Relaxed structures: P4/mmm TiAl(110) on Pm-3m ScPt3(100)

1 cell of TiAl(110) on 1 of ScPt3(100), with [001] along [010]; the film is strained by +0.1% and −2.2% in the plane and +1.2% along its normal. The learned potential PET-MAD placed the film on the substrate, for up to three pairs of terminations. DFT then relaxed up to 6 Å on each side of the interface, with the rest of the substrate held and the rest of the film rigid, and the same atoms of each slab alone.

The interface (6 Al, 9 Pt, 3 Sc and 6 Ti atoms), relaxed in r2SCAN+rVV10:
24
Lattice="3.9734 0 0 0 3.9734 0 0 0 35.84" pbc="T T F"
Sc 0 3.972 7.047
Pt 1.984 1.986 7.122
Pt 1.986 0.001 9.067
Pt 0.001 1.986 9.067
Pt 1.987 1.988 11.065
Sc 3.971 3.972 11.063
Pt 1.986 0 13.038
Pt 3.973 1.986 13.042
Pt 1.986 1.986 15.02
Sc 3.973 3.973 15.009
Pt 0 1.986 17.102
Pt 1.987 3.973 17.087
Al 0 3.973 18.819
Ti 1.987 1.986 18.887
Al 0 1.986 20.878
Ti 1.987 3.973 20.9
Ti 1.987 1.986 22.889
Al 0.001 3.973 22.878
Al 0 1.986 24.884
Ti 1.988 3.973 24.88
Ti 1.985 1.985 26.872
Al 3.973 3.973 26.91
Al 3.97 1.985 28.866
Ti 1.983 3.97 28.868

The strained slab of P4/mmm TiAl(110) alone (6 Al and 6 Ti atoms), relaxed in r2SCAN+rVV10:
12
Lattice="3.9734 0 0 0 3.9734 0 0 0 23.04" pbc="T T F"
Al 0.004 3.971 6.548
Ti 1.991 1.984 6.562
Al 0.005 1.984 8.479
Ti 1.991 3.971 8.542
Ti 1.991 1.984 10.519
Al 0.005 3.971 10.51
Al 0.004 1.985 12.51
Ti 1.992 3.971 12.507
Ti 1.99 1.984 14.498
Al 0.004 3.971 14.537
Al 0.001 1.983 16.492
Ti 1.987 3.968 16.494

The interface (6 Al, 9 Pt, 3 Sc and 6 Ti atoms), relaxed in r2SCAN+rVV10:
24
Lattice="3.9734 0 0 0 3.9734 0 0 0 35.84" pbc="T T F"
Pt 0 1.985 7.012
Pt 1.986 3.972 7.012
Sc 0.002 0 8.865
Pt 1.986 1.986 8.927
Pt 0 1.986 10.891
Pt 1.986 3.973 10.89
Sc 0 3.973 12.828
Pt 1.986 1.986 12.865
Pt 0 1.986 14.86
Pt 1.986 3.973 14.853
Sc 0 0 16.664
Pt 1.986 1.987 16.988
Al 1.987 0 18.86
Ti 0 1.987 18.921
Ti 0 0 20.867
Al 1.987 1.987 20.906
Al 1.987 0 22.88
Ti 0 1.987 22.89
Ti 0 0 24.886
Al 1.985 1.987 24.889
Al 1.985 0 26.916
Ti 3.971 1.986 26.877
Al 1.982 1.986 28.871
Ti 3.969 3.971 28.873
